Relaxed structures: Ti3SiC2 on AlAs(001)

The contact is strained to fit the semiconductor's face, in one or more orientations, and the learned potential PET-MAD chose the terminations. DFT then relaxed each cell, with the semiconductor's middle held.

A periodic cell with two interfaces (Al48As55C48Si12Ti73), relaxed in r2SCAN:
236
Lattice="4.0138 8.0275 0 -8.0275 8.0275 0 -3.4535 -2.3755 40.3956" pbc="T T T"
As 0 2.007 0
As -4.014 6.021 0
As 0 6.021 0
As -4.014 10.034 0
As 0 10.034 0
As -4.014 14.048 0
Al -2.007 2.007 1.419
Al -6.021 6.021 1.419
Al -2.007 6.021 1.419
Al 2.007 6.021 1.419
Al -6.021 10.034 1.419
Al -2.007 10.034 1.419
As -2.007 4.014 2.838
As -6.021 8.027 2.838
As -2.007 8.028 2.838
As 2.007 8.027 2.838
As -6.021 12.041 2.838
As -2.007 12.041 2.838
Al -4.014 4.014 4.257
Al 0 4.014 4.257
Al -8.028 8.028 4.257
Al -4.014 8.028 4.257
Al 0 8.028 4.257
Al -4.014 12.041 4.257
As -0.049 2.004 5.683
As -3.959 6.008 5.663
As 0.014 6.033 5.711
As -3.975 10.03 5.654
As 0.003 10.018 5.702
As -4.048 14.064 5.684
Al -5.999 5.967 6.996
Al -6.014 10.063 6.986
Al -2 9.96 7.137
Al -2.031 1.971 7.176
Al -1.985 6.035 7.153
Al 2.001 6.063 7.176
As -5.958 8.017 8.314
As -5.944 12.013 8.461
As -1.989 12.03 8.453
As -1.969 3.999 8.569
As -1.985 7.999 8.634
As 1.867 8.056 8.773
Al -7.859 7.878 9.751
Al 0.131 3.918 9.914
Al -4.048 4.162 9.926
Al -4.094 8.068 9.891
Al -3.955 11.985 9.917
Ti -0.334 7.821 10.692
As -7.526 9.897 11.216
As -4.769 6.116 11.32
As -4.016 14.006 11.346
Al -1.903 0.856 11.357
As -3.866 10.013 11.367
As -0.281 10.3 11.433
As 0.795 5.699 11.492
As -2.002 5.85 11.491
Ti -4.87 3.973 13.431
Ti -1.884 4.003 13.447
Ti -6.555 6.642 13.395
Ti 2.417 6.695 13.371
Ti -5.268 9.402 13.448
Ti -2.179 9.412 13.396
Ti -3.918 12.001 13.361
Ti -0.289 1.341 13.55
Ti 1.063 4.002 13.462
Ti -3.523 6.686 13.489
Ti -0.566 6.696 13.501
Ti -3.248 1.307 13.56
C -6.452 4.901 14.439
C -3.43 4.901 14.505
C -8.126 7.562 14.492
C -5.111 7.608 14.477
C -2.096 7.627 14.534
C -3.786 10.266 14.522
C -5.46 12.915 14.461
C -1.793 2.237 14.59
C -0.443 4.891 14.553
C 0.91 7.565 14.58
C -6.804 10.255 14.554
C -0.783 10.27 14.588
Ti -8.019 5.791 15.788
Ti -5.008 5.802 15.817
Ti 1.024 5.792 15.844
Ti -6.679 8.459 15.817
Ti -3.667 8.495 15.815
Ti -5.335 11.157 15.819
Ti -2.335 11.16 15.815
Ti -1.662 0.427 15.869
Ti -3.332 3.13 15.858
Ti -0.326 3.124 15.859
Ti -1.988 5.798 15.858
Ti -0.664 8.482 15.87
C -3.217 1.34 17.141
C -4.896 4.025 17.108
C -1.882 4.023 17.135
C -6.564 6.689 17.083
C -3.556 6.697 17.098
C -0.541 6.693 17.126
C -8.232 9.361 17.129
C -5.226 9.369 17.1
C -2.22 9.375 17.111
C -6.89 12.039 17.12
C -3.885 12.047 17.091
C -5.552 14.711 17.107
Ti -1.756 2.242 18.241
Ti -4.778 2.253 18.234
Ti -6.443 4.921 18.201
Ti -3.438 4.925 18.223
Ti -0.415 4.916 18.234
Ti -8.104 7.581 18.218
Ti -5.106 7.593 18.201
Ti -2.103 7.6 18.224
Ti 0.919 7.59 18.238
Ti -6.767 10.264 18.226
Ti -3.766 10.276 18.217
Ti -5.427 12.941 18.214
Si -1.596 0.468 20.273
Si -3.283 3.146 20.275
Si -0.251 3.154 20.271
Si -7.948 5.81 20.263
Si -4.96 5.832 20.264
Si -1.947 5.827 20.271
Si 1.079 5.803 20.269
Si -6.607 8.483 20.264
Si -3.63 8.501 20.263
Si -0.617 8.506 20.275
Si -5.282 11.174 20.26
Si -2.284 11.181 20.265
Ti -4.771 2.238 22.321
Ti -1.757 2.239 22.318
Ti -6.441 4.913 22.314
Ti -3.43 4.91 22.321
Ti -0.418 4.913 22.32
Ti -8.109 7.596 22.305
Ti -5.099 7.593 22.316
Ti -2.098 7.592 22.314
Ti 0.914 7.596 22.303
Ti -6.769 10.264 22.31
Ti -3.764 10.263 22.311
Ti -5.438 12.942 22.307
C -3.217 1.34 23.428
C -4.892 4.008 23.429
C -1.878 4.011 23.432
C -9.572 6.701 23.404
C -6.555 6.69 23.416
C -3.55 6.683 23.431
C -0.545 6.695 23.416
C -8.232 9.368 23.422
C -5.223 9.367 23.429
C -2.215 9.363 23.432
C -6.894 12.042 23.421
C -3.889 12.04 23.416
Ti -1.658 0.456 24.703
Ti -6.356 3.116 24.702
Ti -3.331 3.118 24.722
Ti -0.311 3.12 24.706
Ti -8.019 5.8 24.683
Ti -5.002 5.772 24.69
Ti -1.989 5.785 24.699
Ti 1.027 5.806 24.696
Ti -6.676 8.481 24.701
Ti -3.667 8.471 24.707
Ti -0.662 8.482 24.707
Ti -5.341 11.148 24.684
C -3.11 -0.44 25.98
C -1.762 2.246 26.042
C -6.479 4.894 25.979
C -3.441 4.857 25.992
C -0.406 4.912 26.012
C -8.124 7.577 25.978
C -5.114 7.584 26.049
C -2.112 7.575 26.029
C -6.777 10.247 26.032
C -3.798 10.243 26.019
C -5.46 13 25.96
C -4.795 2.224 26.072
Ti -3.554 6.62 27.031
Ti -6.608 6.653 27.037
Ti -0.527 6.687 27.047
Ti -3.972 12.05 27.037
Ti -3.233 1.343 27.11
Ti -4.942 3.993 27.097
Ti -1.85 3.99 27.109
Ti -9.577 6.714 27.115
Ti -5.219 9.333 27.125
Ti -8.233 9.365 27.095
Ti -2.303 9.372 27.128
Ti -6.852 12.046 27.061
As -6.877 3.319 29.036
As -3.44 -0.37 29.108
As -3.398 3.413 29.079
As -7.578 7.714 29.085
As -3.523 7.954 29.12
As -7.93 11.216 29.054
Al -5.432 11.872 29.716
Al -5.522 7.73 30.507
Al -1.474 7.679 30.473
Al -9.52 7.696 30.584
Al -5.223 3.593 30.69
Al -1.583 3.588 30.671
As -9.461 5.533 31.705
As -5.493 9.878 31.675
As -5.432 5.696 31.902
As -1.478 5.677 31.907
As -5.415 1.572 32.011
As -1.49 1.605 32.049
Al -7.507 5.628 33.247
Al 0.612 5.599 33.228
Al -3.542 9.706 33.221
Al -7.391 9.693 33.264
Al -3.459 5.694 33.358
Al -3.463 1.582 33.451
As -3.444 -0.465 34.746
As -7.475 3.647 34.704
As -3.457 3.661 34.746
As -7.46 7.655 34.678
As -3.467 7.72 34.717
As -7.463 11.67 34.716
Al -5.46 3.645 36.138
Al -1.447 3.645 36.138
Al -9.474 7.659 36.138
Al -5.46 7.659 36.138
Al -1.447 7.659 36.138
Al -5.46 11.673 36.138
As -5.46 1.638 37.557
As -1.447 1.638 37.557
As -9.474 5.652 37.557
As -5.46 5.652 37.557
As -1.447 5.652 37.557
As -5.46 9.666 37.557
Al -3.454 1.638 38.977
Al -7.467 5.652 38.977
Al -3.454 5.652 38.977
Al 0.56 5.652 38.977
Al -7.467 9.666 38.977
Al -3.454 9.666 38.977

A periodic cell with two interfaces (Al40As45C36Si9Ti54), relaxed in r2SCAN:
184
Lattice="4.0138 4.0138 0 -12.0413 8.0275 0 4.1692 -0.1671 39.8723" pbc="T T T"
As 0 2.007 0
As -8.027 6.021 0
As -4.014 6.021 0
As 0 6.021 0
As -8.027 10.034 0
Al -2.007 2.007 1.419
Al 2.007 2.007 1.419
Al -6.021 6.021 1.419
Al -2.007 6.021 1.419
Al -6.021 10.034 1.419
As -2.007 4.014 2.838
As 2.007 4.014 2.838
As -10.034 8.027 2.838
As -6.021 8.027 2.838
As -2.007 8.028 2.838
Al -4.014 4.014 4.257
Al 0 4.014 4.257
Al 4.014 4.014 4.257
Al -8.027 8.027 4.257
Al -4.014 8.027 4.257
As 0.003 2.006 5.673
As -8.03 6.013 5.671
As -4.002 6.019 5.686
As -0.01 6.02 5.674
As -8.016 10.033 5.675
Al -2.013 2.007 7.078
Al 2.017 2.005 7.087
Al -6.024 6.008 7.085
Al -1.999 6.013 7.128
Al -6.013 10.008 7.106
As -1.995 3.979 8.532
As 1.995 4.023 8.492
As -10.003 8.017 8.488
As -6.051 7.989 8.529
As -1.997 8.041 8.527
Al 4.027 4.006 9.851
Al -4.028 7.997 9.905
Al -3.999 3.999 9.953
Al 0.015 3.966 9.951
Al -8.045 8.018 9.987
As 0.272 1.917 11.336
As -0.096 5.977 11.338
As -7.983 10.11 11.327
As -3.802 6.035 11.366
As -4.242 9.951 11.353
Ti 2.568 1.334 13.3
Ti 0.297 3.523 13.339
Ti 3.504 4.419 13.314
Ti -4.974 4.891 13.342
Ti -1.891 5.738 13.305
Ti -4.136 7.973 13.306
Ti -6.319 10.132 13.316
Ti 1.247 6.575 13.389
Ti -7.262 7.037 13.403
C 2.116 3.061 14.276
C 5.252 3.928 14.257
C -3.231 4.381 14.307
C -5.45 6.617 14.338
C -2.34 7.512 14.259
C -7.687 8.858 14.333
C -0.964 2.163 14.373
C -0.086 5.303 14.39
C -4.534 9.745 14.413
Ti 0.798 1.716 15.614
Ti 3.92 2.605 15.602
Ti -1.424 3.951 15.619
Ti 1.694 4.829 15.62
Ti -3.656 6.179 15.614
Ti -0.55 7.057 15.621
Ti -9.027 7.511 15.614
Ti -5.882 8.409 15.617
Ti -2.784 9.285 15.628
C 2.574 1.258 16.847
C 0.347 3.492 16.881
C 3.468 4.379 16.852
C -5.012 4.82 16.855
C -1.88 5.72 16.871
C 1.239 6.609 16.885
C -7.241 7.061 16.888
C -4.113 7.952 16.875
C -6.345 10.18 16.873
Ti -0.981 2.149 17.924
Ti 2.136 3.039 17.906
Ti 5.247 3.935 17.908
Ti -3.226 4.384 17.908
Ti -0.096 5.275 17.946
Ti -5.447 6.607 17.909
Ti -2.332 7.501 17.926
Ti -7.686 8.85 17.92
Ti -4.561 9.736 17.948
Si 0.832 1.64 19.925
Si 3.847 2.633 19.926
Si -1.47 3.947 19.927
Si 1.779 4.798 19.927
Si -3.714 6.11 19.925
Si -0.558 7.135 19.928
Si -9.041 7.593 19.924
Si -5.89 8.364 19.924
Si -2.692 9.269 19.923
Ti -0.982 2.148 21.932
Ti 2.132 3.039 21.946
Ti 5.249 3.941 21.945
Ti -3.225 4.384 21.942
Ti -0.096 5.271 21.904
Ti -5.447 6.607 21.941
Ti -2.331 7.5 21.924
Ti -7.684 8.851 21.928
Ti -4.557 9.736 21.904
C 2.575 1.258 23.001
C 0.347 3.487 22.978
C 3.467 4.378 23.005
C -1.881 5.718 22.977
C 1.242 6.604 22.965
C -7.237 7.057 22.965
C -4.112 7.951 22.978
C -0.998 8.833 22.996
C -6.34 10.181 22.971
Ti 3.923 2.605 24.241
Ti -1.424 3.949 24.236
Ti 1.694 4.819 24.241
Ti -3.655 6.176 24.238
Ti -0.55 7.047 24.224
Ti -5.881 8.407 24.235
Ti -2.776 9.281 24.23
Ti -5.004 11.523 24.232
Ti 0.799 1.713 24.253
C -0.091 5.299 25.441
C -3.217 4.38 25.52
C 3.041 6.162 25.519
C -5.45 6.6 25.54
C -7.671 8.865 25.487
C -4.533 9.746 25.459
C 2.121 3.043 25.596
C 5.27 3.92 25.586
C -2.323 7.492 25.594
Ti 2.615 1.298 26.54
Ti 0.295 3.516 26.539
Ti -1.863 5.7 26.547
Ti 1.217 6.581 26.455
Ti -7.271 7.058 26.461
Ti -4.103 7.943 26.548
Ti -0.929 8.87 26.51
Ti -6.311 10.128 26.523
Ti 3.538 4.373 26.559
As 0.234 1.871 28.537
As 4.089 2.127 28.52
As 0.08 5.625 28.506
As -3.833 6.049 28.492
As -3.917 9.761 28.517
Al 2.158 5.832 29.88
Al -5.915 9.884 29.918
Al -1.869 9.882 29.897
Al 2.163 1.853 30.008
Al -1.876 5.835 29.958
As -1.887 3.814 31.339
As -5.901 7.867 31.33
As -1.839 7.872 31.333
As 6.189 3.837 31.375
As 2.154 3.875 31.379
Al -3.866 7.867 32.736
Al 0.131 3.853 32.764
Al 4.17 3.856 32.782
Al -7.87 7.851 32.791
Al 0.143 7.857 32.78
As 4.17 1.842 34.197
As -3.859 5.865 34.183
As 0.148 5.852 34.198
As 4.169 5.864 34.197
As -3.858 9.854 34.195
Al 2.162 1.84 35.615
Al -1.851 5.853 35.615
Al 2.162 5.853 35.615
Al -5.865 9.867 35.615
Al -1.851 9.867 35.615
As -1.851 3.847 37.034
As 2.162 3.847 37.034
As 6.176 3.847 37.034
As -5.865 7.86 37.034
As -1.851 7.86 37.034
Al 0.155 3.847 38.453
Al 4.169 3.847 38.453
Al -7.872 7.86 38.453
Al -3.858 7.86 38.453
Al 0.155 7.86 38.453
